Relaxed structures from a DFT study of interstitial H in amorphous In-Zn oxide (In:Zn = 5:1)

They can include metastable forms and reference structures, such as a clean host or a free molecule. Learned potentials proposed many of the starting structures, and made any amorphous part.

A periodic cell (HIn60O102Zn12, charge -1), relaxed in r2SCAN:
175
Lattice="13.2354 0 0 0 13.2354 0 0 0 13.2354" pbc="T T T"
O 3.308 4.296 0.131
O 10.95 2.888 0.416
In 6.759 6.27 0.395
Zn 13.118 6.251 0.38
O 0.721 11.641 0.436
O 8.284 1.905 0.639
In 7.573 13.175 0.623
In 12.956 3.021 0.771
O 9.005 8.589 0.836
O 4.775 6.923 0.883
O 11.264 10.455 0.859
O 6.666 4.179 1.089
In 4.036 8.904 1.102
O 5.541 12.869 1.103
O 11.139 6.177 1.152
O 0.172 0.971 1.272
Zn 4.853 3.495 1.265
O 1.51 6.278 1.316
In 11.094 8.415 1.276
O 3.393 2.037 1.526
In 12.095 12.32 1.454
O 3.894 10.926 1.62
O 1.664 9.357 1.705
O 6.277 9.407 1.755
Zn 2.414 4.679 1.873
In 1.885 11.389 2.183
O 10.502 0.013 2.359
In 7.789 3.011 2.437
O 0.939 3.572 2.41
O 7.782 12.084 2.419
O 6.986 6.674 2.547
In 8.044 8.504 2.634
In 4.463 0.748 2.772
In 1.617 1.595 2.833
O 4.153 4.65 2.799
In 1.32 7.6 2.841
In 5.872 11.203 2.813
O 11.472 3.615 2.92
In 10.505 5.525 3.017
O 12.376 8.109 3.018
In 4.958 6.502 3.075
O 2.597 13.012 3.116
O 3.49 7.965 3.194
O 13.209 11.744 3.251
In 10.812 1.736 3.45
O 5.923 2.303 3.36
O 8.726 4.553 3.466
O 9.508 7.34 3.74
O 8.713 1.701 3.796
In 9.358 12.188 3.816
O 13.03 1.651 4.032
O 10.488 10.455 4.016
In 12.54 9.953 4.161
O 3.143 2.079 4.347
O 0.966 5.807 4.34
O 7.767 9.67 4.302
O 5.426 12.815 4.28
Zn 4.428 3.493 4.356
In 12.995 3.844 4.357
O 4.994 10.109 4.516
In 7.902 6.058 4.627
O 1.132 8.743 4.674
In 6.993 0.996 4.784
O 11.434 5.44 4.943
O 5.909 6.696 5.035
In 3.157 9.139 4.966
O 10.813 0.245 5.1
In 12.88 13.067 5.051
In 12.709 7.072 5.215
In 9.59 9.081 5.338
O 8.082 12.584 5.466
In 6.326 8.743 5.586
O 3.859 4.798 5.676
O 11.635 8.689 5.848
O 13.049 11.122 5.928
Zn 4.975 11.563 5.888
Zn 2.328 1.93 6.053
O 8.242 7.699 6.141
O 1.282 0.34 6.238
O 0.913 3.459 6.188
In 1.902 5.328 6.201
O 6.423 2.32 6.319
O 11.273 3.004 6.253
Zn 10.186 4.59 6.308
O 8.184 4.919 6.434
O 4.1 8.085 6.52
O 3.155 10.68 6.495
In 10.263 1.242 6.875
In 4.847 6.108 6.952
O 0.31 6.497 7.061
O 6.599 10.082 7.077
In 1.556 11.802 7.151
O 9.808 10.316 7.262
In 11.955 10.051 7.44
In 7.954 11.669 7.353
O 5.556 12.497 7.506
In 5.245 1.271 7.644
O 3.342 1.99 7.748
O 12.118 0.848 7.845
In 12.849 2.813 7.785
In 7.247 3.589 7.889
O 10.318 5.76 7.93
In 8.357 6.658 7.911
O 2.888 5.682 8.039
Zn 3.688 9.333 7.951
O 9.098 0.03 8.061
O 6.195 7.134 8.24
O 9.216 2.842 8.291
O 5.322 4.469 8.484
In 12.151 6.425 8.588
O 0.008 11.291 8.55
O 11.526 8.546 8.908
Zn 6.682 9.181 8.855
O 2.773 12.26 8.963
In 3.316 3.79 9.058
O 6.612 1.716 9.15
O 1.234 2.752 9.214
Zn 4.788 11.842 9.241
O 12.183 4.232 9.279
O 2.31 9.024 9.337
O 7.933 5.171 9.395
O 8.374 8.128 9.442
In 9.657 9.8 9.406
O 4.932 9.904 9.361
O 7.792 10.918 9.435
In 2.172 6.912 9.591
In 11.893 12.986 9.619
In 2.254 0.928 9.723
In 8.714 1.286 9.676
In 10 4.367 9.658
In 5.979 5.935 10.012
In 1.37 10.929 10.136
O 0.196 6.75 10.21
O 10.666 11.441 10.221
O 10.728 1.292 10.374
O 3.761 2.208 10.43
O 4.165 7.077 10.477
O 0.575 13.083 10.546
H 6.992 3.148 10.707
O 2.387 4.999 10.685
In 0.497 4.04 10.847
Zn 5.64 1.422 10.908
O 10.644 6.186 10.925
Zn 7.385 12.051 10.925
O 5.457 12.631 10.928
In 12.077 8.205 11.02
In 3.967 9.137 11.068
O 13.164 9.975 11.27
O 9.46 3.408 11.443
In 8.901 7.275 11.419
O 10.132 9.048 11.471
O 8.157 0.547 11.565
O 2.688 10.733 11.761
O 5.718 5.266 11.933
O 7.006 7.829 12.072
O 2.863 0.266 12.261
O 1.022 2.433 12.258
In 10.448 11.076 12.283
In 10.109 1.471 12.402
In 7.23 3.433 12.405
In 3.67 6.071 12.393
O 5.208 10.048 12.535
In 0.77 0.238 12.598
In 3.271 2.322 12.585
O 12.716 4.689 12.572
O 2.812 8.129 12.618
O 5.431 2.174 12.699
O 8.232 11.376 12.66
O 11.369 12.979 12.738
In 10.51 4.804 12.759
O 8.563 5.618 12.795
In 4.269 11.997 12.758
In 1.07 9.546 12.946
O 12.673 8.041 13.071
In 7.218 9.613 13.098

A periodic cell (HIn60O102Zn12, charge -1), relaxed in HSE06:
175
Lattice="13.2354 0 0 0 13.2354 0 0 0 13.2354" pbc="T T T"
O 3.304 4.318 0.111
O 10.961 2.895 0.441
Zn 13.107 6.246 0.393
In 6.781 6.256 0.378
O 0.705 11.631 0.412
O 8.263 1.89 0.644
In 7.592 13.153 0.63
In 12.969 2.985 0.713
O 11.273 10.455 0.845
O 4.8 6.933 0.865
O 9.031 8.628 0.877
O 6.656 4.16 1.067
In 4.049 8.907 1.088
O 5.567 12.862 1.11
O 0.191 0.956 1.233
O 11.149 6.171 1.189
Zn 4.825 3.553 1.289
O 1.486 6.299 1.347
In 11.11 8.423 1.274
In 12.091 12.323 1.429
O 3.42 2.093 1.539
O 3.902 10.918 1.615
O 1.669 9.373 1.684
O 6.288 9.416 1.771
Zn 2.391 4.695 1.857
In 1.887 11.401 2.142
In 7.772 3.006 2.436
O 0.912 3.563 2.365
O 7.802 12.068 2.419
O 10.557 13.225 2.441
O 6.983 6.674 2.522
In 8.047 8.484 2.642
In 4.476 0.759 2.738
In 1.622 1.605 2.81
O 4.131 4.701 2.808
In 1.323 7.638 2.837
In 5.88 11.211 2.809
O 11.429 3.598 2.993
In 10.482 5.504 3.032
O 12.383 8.139 3.018
O 2.61 13.033 3.039
In 4.972 6.533 3.057
O 3.503 7.984 3.175
O 13.225 11.731 3.233
O 5.916 2.307 3.365
O 8.685 4.563 3.449
In 10.799 1.726 3.501
O 8.696 1.694 3.778
O 9.49 7.313 3.762
In 9.362 12.166 3.827
O 13.051 1.649 4.019
O 10.496 10.453 4.056
In 12.545 9.956 4.161
O 5.431 12.828 4.249
O 3.107 2.09 4.342
Zn 4.376 3.511 4.34
In 13.01 3.851 4.324
O 7.792 9.637 4.309
O 0.958 5.797 4.352
O 5.012 10.114 4.519
In 7.896 6.055 4.642
O 1.156 8.746 4.663
In 6.997 0.994 4.781
O 11.432 5.445 4.944
O 5.919 6.716 5.02
In 3.181 9.132 4.956
In 12.882 13.056 5.007
O 10.831 0.265 5.15
In 12.712 7.062 5.213
In 9.607 9.051 5.338
O 8.078 12.572 5.454
In 6.346 8.754 5.591
O 3.843 4.816 5.686
O 11.651 8.679 5.848
O 13.03 11.123 5.915
Zn 4.965 11.58 5.871
Zn 2.28 1.921 6.04
O 1.256 0.314 6.232
O 0.879 3.463 6.177
In 1.884 5.316 6.213
O 8.249 7.699 6.161
O 6.453 2.296 6.337
O 11.239 2.997 6.312
Zn 10.193 4.608 6.324
O 8.182 4.924 6.441
O 4.114 8.088 6.506
O 3.139 10.668 6.478
In 10.288 1.23 6.933
In 4.836 6.116 6.944
O 0.29 6.48 7.058
O 6.623 10.094 7.074
In 1.537 11.773 7.122
O 9.826 10.31 7.271
In 7.997 11.653 7.338
In 11.958 10.044 7.436
O 5.498 12.515 7.494
In 5.242 1.282 7.637
O 3.334 1.993 7.731
In 12.818 2.849 7.788
O 12.122 0.877 7.932
In 7.25 3.594 7.893
In 8.353 6.661 7.922
Zn 3.691 9.325 7.941
O 2.882 5.682 8.038
O 10.315 5.768 7.954
O 9.048 0.06 8.058
O 6.187 7.113 8.232
O 9.19 2.85 8.342
O 5.312 4.457 8.486
O 0.03 11.26 8.534
In 12.148 6.433 8.594
O 11.528 8.55 8.907
Zn 6.7 9.203 8.855
O 2.739 12.265 8.935
In 3.315 3.788 9.061
O 6.564 1.73 9.167
O 1.216 2.783 9.175
Zn 4.756 11.832 9.221
O 12.181 4.247 9.293
O 2.331 9.004 9.335
O 7.923 5.181 9.387
O 8.378 8.134 9.444
In 9.674 9.798 9.414
O 4.935 9.893 9.358
O 7.825 10.925 9.425
In 2.192 0.951 9.579
In 2.178 6.903 9.594
In 8.673 1.291 9.692
In 9.994 4.384 9.675
In 11.889 12.998 9.682
In 5.974 5.92 9.993
In 1.382 10.913 10.116
O 0.204 6.765 10.191
O 10.707 11.417 10.239
O 10.675 1.259 10.401
O 3.68 2.156 10.415
O 4.165 7.071 10.485
O 0.595 13.093 10.556
H 7.173 3.173 10.703
O 2.386 4.987 10.665
In 0.501 4.047 10.838
Zn 5.571 1.355 10.879
O 10.656 6.215 10.927
Zn 7.369 12.039 10.922
O 5.435 12.582 10.922
In 12.077 8.202 11.019
In 3.966 9.136 11.06
O 13.216 9.927 11.247
In 8.916 7.288 11.423
O 9.548 3.449 11.466
O 10.136 9.055 11.47
O 8.123 0.541 11.567
O 2.7 10.736 11.737
O 5.734 5.271 11.916
O 7.037 7.838 12.096
O 1.041 2.426 12.233
In 10.403 11.076 12.3
O 2.926 0.256 12.441
In 10.088 1.505 12.414
In 7.168 3.376 12.408
In 3.707 6.084 12.389
O 5.206 10.019 12.545
In 0.867 0.219 12.601
O 5.405 2.169 12.628
In 3.274 2.329 12.581
O 12.73 4.682 12.567
O 2.828 8.132 12.619
O 8.205 11.36 12.662
In 10.524 4.82 12.778
O 8.611 5.678 12.824
In 4.294 11.964 12.778
O 11.24 12.975 12.786
In 1.081 9.53 12.933
O 12.667 8.038 13.065
In 7.218 9.6 13.126

A periodic cell (HIn60O102Zn12, charge -1), relaxed in r2SCAN:
175
Lattice="13.2354 0 0 0 13.2354 0 0 0 13.2354" pbc="T T T"
O 10.94 2.991 0.104
O 3.333 4.325 0.076
Zn 0.006 6.311 0.319
In 6.812 6.245 0.422
O 0.734 11.691 0.465
In 7.585 13.147 0.618
O 8.31 1.879 0.684
In 12.894 3.039 0.769
O 9.03 8.561 0.848
O 4.826 6.913 0.862
O 11.291 10.454 0.884
O 6.664 4.168 1.102
O 11.2 6.215 1.149
In 4.067 8.9 1.132
O 5.55 12.903 1.109
O 0.148 1.009 1.247
Zn 4.859 3.527 1.282
O 1.583 6.323 1.324
In 11.131 8.425 1.304
O 3.448 2.085 1.486
In 12.086 12.354 1.465
O 3.904 10.936 1.629
Zn 2.424 4.687 1.834
O 1.65 9.378 1.755
O 6.292 9.418 1.778
In 1.895 11.406 2.212
O 10.522 0.052 2.424
O 0.95 3.589 2.37
O 7.792 12.102 2.441
In 7.791 3.003 2.454
O 6.999 6.685 2.541
In 8.068 8.519 2.65
In 4.478 0.799 2.778
In 1.606 1.621 2.825
O 11.481 3.583 2.772
O 4.152 4.671 2.751
In 5.882 11.235 2.818
In 1.349 7.594 2.894
In 10.519 5.522 2.982
O 12.407 8.1 3.042
In 4.968 6.497 3.133
O 2.614 13.064 3.082
O 3.541 8.004 3.178
O 13.22 11.749 3.255
O 5.92 2.336 3.394
O 8.743 4.567 3.433
In 10.801 1.762 3.578
O 9.546 7.346 3.718
In 9.366 12.182 3.847
O 8.708 1.747 3.866
O 13.001 1.649 4
O 10.529 10.462 4.033
In 12.583 9.937 4.177
In 13.006 3.865 4.276
O 7.814 9.706 4.305
O 5.42 12.861 4.296
O 3.088 2.136 4.374
Zn 4.331 3.57 4.362
O 0.962 5.82 4.355
O 5.027 10.185 4.514
In 7.947 6.084 4.612
O 1.183 8.756 4.702
In 6.983 1.018 4.821
O 11.427 5.379 4.898
O 5.982 6.758 5.022
In 3.195 9.205 4.951
In 12.851 13.051 5.032
O 10.795 0.197 5.151
In 12.689 7.02 5.255
In 9.623 9.109 5.364
O 3.855 5.104 5.451
O 8.104 12.623 5.507
In 6.353 8.795 5.578
O 11.667 8.677 5.864
O 13.083 11.112 5.932
Zn 4.964 11.638 5.899
Zn 2.328 1.924 6.129
O 0.799 3.448 6.115
O 8.296 7.707 6.132
O 1.18 0.378 6.248
O 11.178 2.912 6.173
Zn 10.166 4.535 6.291
In 1.905 5.26 6.258
O 6.391 2.284 6.394
O 8.172 4.923 6.401
O 4.242 8.236 6.479
O 3.172 10.75 6.491
In 10.172 1.182 6.913
In 4.837 6.213 6.914
O 0.238 6.378 7.092
O 6.691 10.045 7.11
H 2.943 3.588 7.189
In 1.563 11.857 7.165
O 9.845 10.345 7.278
In 11.984 10.067 7.445
In 7.93 11.679 7.396
O 5.678 12.45 7.56
O 3.304 1.328 7.745
In 12.784 2.776 7.726
In 5.306 1.223 7.774
O 12.021 0.834 7.897
In 7.218 3.627 7.853
O 10.301 5.719 7.91
In 8.363 6.647 7.889
O 2.941 6.013 7.957
Zn 3.672 9.355 7.952
O 8.989 0.049 8.167
O 9.184 2.83 8.229
O 6.218 7.162 8.242
O 5.294 4.522 8.422
In 12.107 6.38 8.641
O 0.008 11.311 8.568
O 11.536 8.549 8.915
Zn 6.7 9.147 8.864
In 3.247 3.834 8.951
O 2.77 12.125 9.021
O 1.163 2.678 9.155
Zn 4.774 11.778 9.228
O 6.592 1.9 9.299
O 12.121 4.173 9.291
O 7.899 5.147 9.373
O 8.426 8.086 9.441
O 2.321 9.041 9.38
O 4.945 9.85 9.375
In 9.676 9.791 9.404
O 7.803 10.846 9.482
In 2.255 0.891 9.603
In 9.928 4.295 9.635
In 2.145 6.938 9.608
In 11.878 13.007 9.692
In 8.669 1.365 9.76
In 5.945 5.936 9.964
O 0.162 6.796 10.236
In 1.377 10.944 10.16
O 10.675 11.422 10.264
O 10.71 1.327 10.437
O 3.712 2.229 10.357
O 2.331 4.973 10.559
O 4.17 7.051 10.555
O 0.595 13.102 10.573
In 0.479 3.949 10.811
Zn 5.532 1.297 10.881
O 10.578 6.022 10.873
Zn 7.39 11.987 10.941
O 5.444 12.562 10.919
In 12.145 8.321 11
In 3.956 9.147 11.087
O 8.915 3.133 11.191
O 13.167 10.076 11.332
In 8.906 7.233 11.375
O 10.163 8.985 11.478
O 8.09 0.461 11.623
O 2.691 10.743 11.818
O 5.857 5.165 11.87
O 7.039 7.77 12.096
O 2.951 0.3 12.318
O 1.047 2.446 12.273
In 10.426 11.041 12.32
In 10.005 1.41 12.435
In 7.227 3.479 12.38
In 3.701 6.115 12.426
O 5.527 2.254 12.532
In 3.3 2.375 12.517
In 0.866 0.269 12.614
O 12.805 4.738 12.568
O 5.224 10.019 12.555
O 2.814 8.149 12.652
O 8.238 11.312 12.689
In 10.608 4.942 12.753
O 8.601 5.522 12.768
In 4.278 11.97 12.798
O 11.256 12.96 12.792
In 1.089 9.595 12.994
O 12.704 8.076 13.059
In 7.227 9.561 13.114

A periodic cell (HIn60O102Zn12, charge -1), relaxed in HSE06:
175
Lattice="13.2354 0 0 0 13.2354 0 0 0 13.2354" pbc="T T T"
O 10.945 3 0.075
O 3.394 4.332 0.117
Zn 0.021 6.311 0.318
In 6.841 6.223 0.369
O 0.726 11.697 0.46
In 7.592 13.111 0.596
O 8.318 1.827 0.67
In 12.887 3.029 0.779
O 4.859 6.907 0.815
O 9.082 8.588 0.854
O 11.31 10.447 0.859
O 6.678 4.147 1.07
In 4.095 8.898 1.08
O 5.576 12.86 1.111
O 0.138 1.008 1.247
O 11.206 6.204 1.16
In 11.171 8.423 1.287
Zn 4.875 3.565 1.408
O 1.562 6.32 1.375
In 12.088 12.341 1.447
O 3.492 2.111 1.529
O 3.892 10.911 1.586
O 1.611 9.387 1.739
Zn 2.433 4.694 1.847
O 6.319 9.418 1.764
In 1.893 11.397 2.187
In 7.816 2.971 2.416
O 0.964 3.573 2.374
O 7.836 12.077 2.414
O 10.587 0.028 2.486
O 7.041 6.687 2.469
In 8.106 8.495 2.623
In 4.49 0.801 2.809
In 1.618 1.607 2.805
O 11.514 3.549 2.794
In 5.906 11.253 2.775
O 4.141 4.732 2.858
In 1.361 7.623 2.902
In 10.518 5.477 2.968
In 5.029 6.555 3.028
O 2.625 13.059 3.021
O 3.569 8.017 3.122
O 12.411 8.104 3.053
O 5.961 2.326 3.343
O -0.001 11.746 3.255
O 8.731 4.557 3.378
In 10.837 1.743 3.604
O 9.54 7.295 3.74
O 8.742 1.751 3.846
In 9.392 12.167 3.839
O 13.057 1.648 4.034
O 10.537 10.45 4.049
In 12.596 9.94 4.171
O 3.12 2.09 4.347
In 13.061 3.864 4.292
O 7.851 9.655 4.278
O 5.469 12.874 4.277
Zn 4.279 3.592 4.43
O 0.971 5.837 4.42
O 5.062 10.217 4.444
In 7.942 6.043 4.594
O 1.24 8.815 4.656
In 7.022 1.023 4.792
O 11.425 5.334 4.87
In 3.252 9.228 4.891
O 5.972 6.667 4.954
In 12.887 13.043 5.035
O 10.841 0.224 5.189
In 12.634 6.992 5.231
In 9.639 9.063 5.34
In 6.391 8.787 5.529
O 8.132 12.619 5.477
O 3.787 4.835 5.802
O 11.675 8.668 5.848
O 13.05 11.105 5.926
Zn 5.042 11.562 5.91
Zn 2.26 1.926 6.057
O 0.845 3.434 6.144
O 8.271 7.703 6.128
O 1.256 0.299 6.251
O 11.213 2.921 6.261
Zn 10.183 4.534 6.316
O 4.442 8.308 6.326
O 6.407 2.285 6.36
O 8.178 4.909 6.385
In 1.84 5.369 6.395
O 3.173 10.664 6.503
In 4.81 6.264 6.878
In 10.232 1.182 6.959
O 6.684 10.136 7.021
O 0.079 6.344 7.087
In 1.559 11.747 7.127
O 9.859 10.315 7.273
In 11.986 10.036 7.441
In 8.024 11.662 7.353
O 5.564 12.506 7.545
In 5.259 1.255 7.699
O 2.892 6.738 7.705
O 3.319 1.861 7.76
In 12.801 2.796 7.771
In 7.197 3.619 7.83
O 10.268 5.705 7.938
In 8.346 6.631 7.875
Zn 3.621 9.142 7.913
O 12.055 0.828 7.953
O 8.985 0.061 8.145
H 2.023 4.459 8.09
O 9.155 2.817 8.24
O 6.215 7.147 8.211
O 5.19 4.537 8.451
O 0.059 11.23 8.546
In 12.062 6.353 8.702
Zn 6.694 9.179 8.779
O 11.526 8.546 8.921
In 3.31 3.696 9.032
O 2.754 12.225 8.959
O 6.535 1.893 9.248
Zn 4.739 11.731 9.185
O 1.032 2.548 9.285
O 12.118 4.173 9.326
O 7.843 5.11 9.32
O 4.919 9.804 9.309
O 8.427 8.071 9.42
O 2.325 9.05 9.446
In 9.685 9.772 9.405
O 7.825 10.834 9.431
In 2.186 0.88 9.604
In 9.894 4.27 9.633
In 2.149 6.908 9.591
In 8.622 1.354 9.746
In 11.871 13.022 9.746
In 5.926 5.938 9.933
In 1.402 10.943 10.147
O 0.169 6.814 10.227
O 10.704 11.398 10.267
O 10.656 1.307 10.443
O 3.66 2.133 10.425
O 4.176 7.043 10.548
O 2.361 4.993 10.613
O 0.583 13.05 10.627
In 0.509 3.939 10.843
O 10.559 5.978 10.848
Zn 5.527 1.223 10.856
Zn 7.363 11.95 10.908
O 5.417 12.498 10.895
In 12.184 8.361 10.982
In 3.952 9.141 11.054
O 8.861 3.118 11.177
O 13.208 10.08 11.337
In 8.932 7.235 11.353
O 10.185 8.971 11.459
O 8.042 0.438 11.581
O 5.88 5.166 11.834
O 2.712 10.75 11.796
O 7.088 7.77 12.098
O 1.09 2.451 12.326
In 7.179 3.461 12.345
In 10.402 11.033 12.322
In 9.969 1.426 12.426
In 3.711 6.096 12.399
O 2.987 0.287 12.45
O 5.535 2.217 12.478
O 5.23 9.98 12.533
In 0.924 0.275 12.645
In 3.349 2.359 12.588
O 12.819 4.728 12.579
In 10.628 4.953 12.748
O 8.637 5.541 12.747
O 2.835 8.146 12.652
O 8.223 11.285 12.656
In 4.292 11.934 12.805
O 11.141 12.953 12.834
O 12.714 8.069 13.039
In 1.115 9.593 12.981
In 7.233 9.543 13.114

A periodic cell (HIn60O102Zn12, charge -1), relaxed in r2SCAN:
175
Lattice="13.2354 0 0 0 13.2354 0 0 0 13.2354" pbc="T T T"
O 10.916 2.894 0.117
O 3.38 4.255 0.149
Zn 0.034 6.22 0.298
In 7.008 0.286 0.409
In 6.705 6.276 0.393
O 0.774 11.69 0.475
O 8.246 1.981 0.648
O 9.233 8.228 0.712
In 12.877 3.024 0.773
O 4.702 6.866 0.845
O 11.491 10.369 0.859
In 3.828 8.793 1.046
O 11.282 6.09 1.149
O 6.544 4.197 1.154
In 11.234 8.331 1.244
O 0.128 1.003 1.279
O 1.606 6.283 1.307
O 5.218 13.012 1.431
Zn 4.79 3.546 1.479
In 12.108 12.322 1.46
O 3.397 2.099 1.609
O 1.621 9.341 1.688
O 6.449 9.578 1.653
O 3.854 10.82 1.697
Zn 2.401 4.65 1.894
In 1.872 11.384 2.249
O 10.512 0.042 2.323
O 7.663 12.357 2.296
O 0.892 3.588 2.404
In 8.125 8.559 2.415
In 7.759 3.045 2.459
O 6.945 6.783 2.523
In 1.551 1.612 2.84
O 11.434 3.57 2.8
In 5.874 11.296 2.773
O 4.078 4.716 2.926
In 1.318 7.572 2.855
In 4.348 0.819 3.045
In 10.477 5.515 2.962
O 12.397 8.065 3.036
In 4.945 6.548 3.088
O 3.469 7.981 3.159
O 2.499 13.028 3.225
O 13.204 11.784 3.262
O 5.9 2.37 3.446
O 8.67 4.64 3.419
In 10.788 1.721 3.494
In 9.27 12.156 3.639
O 9.492 7.377 3.697
O 8.714 1.815 3.866
O 10.529 10.503 3.913
O 12.995 1.675 4.048
O 7.876 9.753 4.135
In 12.572 9.974 4.119
In 12.937 3.846 4.346
O 0.958 5.827 4.309
O 3.114 2.128 4.396
O 5.425 12.825 4.438
Zn 4.464 3.519 4.463
O 5.011 10.113 4.468
In 7.865 6.169 4.577
O 1.152 8.822 4.62
In 7.026 0.999 4.795
O 11.397 5.428 4.876
In 3.18 9.161 4.936
O 5.883 6.884 5.046
O 10.785 0.258 5.117
In 12.846 13.106 5.091
In 12.67 7.061 5.158
In 9.656 9.085 5.195
O 8.138 12.557 5.404
In 6.465 8.927 5.476
O 3.89 4.832 5.729
O 11.66 8.718 5.78
O 13.053 11.139 5.906
Zn 5.018 11.587 5.943
Zn 2.374 1.943 6.145
O 8.243 7.853 6.141
O 11.273 3.05 6.163
O 0.923 3.482 6.161
In 1.909 5.365 6.169
O 1.251 0.391 6.288
Zn 10.105 4.586 6.285
O 6.365 2.231 6.362
O 8.111 5.021 6.366
O 3.199 10.708 6.493
O 3.709 7.963 6.554
In 10.212 1.315 6.856
In 4.822 6.212 6.956
O 0.27 6.484 6.991
O 6.443 10.401 6.955
In 1.537 11.799 7.095
O 9.845 10.272 7.222
In 8.192 11.65 7.29
In 11.979 10.042 7.408
In 5.352 0.893 7.623
In 12.826 2.851 7.735
O 12.067 0.897 7.817
O 3.454 1.934 7.825
In 7.152 3.622 7.796
O 10.262 5.796 7.879
In 8.327 6.735 7.895
Zn 3.53 9.267 7.939
O 9.016 0.142 8.078
O 9.203 2.918 8.148
O 2.813 5.639 8.052
O 6.169 7.308 8.201
O 5.294 4.609 8.47
In 12.13 6.358 8.507
O 13.218 11.306 8.523
O 11.597 8.502 8.826
Zn 6.633 9.277 8.809
Zn 4.643 11.807 8.838
O 2.67 12.238 8.892
In 3.359 3.802 9.028
O 6.608 1.938 9.139
O 1.223 2.788 9.151
O 12.107 4.215 9.257
O 7.849 5.172 9.279
O 4.83 9.927 9.285
O 7.824 10.875 9.305
O 2.194 8.988 9.384
In 9.698 9.696 9.407
O 8.347 8.111 9.516
In 2.284 0.969 9.583
In 9.876 4.4 9.627
In 2.161 6.854 9.599
In 11.867 13.047 9.597
In 8.685 1.459 9.711
In 6.019 6.045 9.993
O 0.168 6.643 10.148
In 1.287 11.026 10.144
O 10.653 11.444 10.11
O 5.17 12.907 10.311
O 10.737 1.352 10.396
O 3.648 2.29 10.528
O 4.18 7.055 10.485
O 0.597 13.156 10.508
Zn 5.514 1.559 10.694
O 2.378 4.995 10.721
In 0.495 3.974 10.824
In 12.261 8.191 10.911
Zn 7.965 11.9 10.93
O 10.484 6.023 10.967
In 3.787 9.12 10.999
O 8.904 3.181 11.141
H 5.644 12.436 11.055
O 13.015 10.121 11.309
O 10.379 8.901 11.353
O 8.261 0.443 11.566
In 8.972 7.389 11.71
O 2.571 10.741 11.763
O 5.831 5.142 11.851
O 7.014 7.848 12.164
In 10.804 10.903 12.181
O 1.036 2.423 12.29
O 8.704 10.808 12.326
O 2.904 0.226 12.441
In 10.059 1.283 12.421
In 7.265 3.516 12.447
In 3.6 6.026 12.365
O 6.254 11.955 12.401
O 5.71 2 12.544
O 12.757 4.68 12.543
O 2.603 8.03 12.502
In 0.766 0.265 12.589
O 4.874 9.738 12.632
In 3.3 2.271 12.674
O 11.507 12.923 12.683
In 10.544 4.85 12.76
O 8.528 5.451 12.878
In 6.962 9.877 12.888
O 12.76 7.985 12.985
In 0.992 9.613 12.955
In 4.158 11.875 13.013
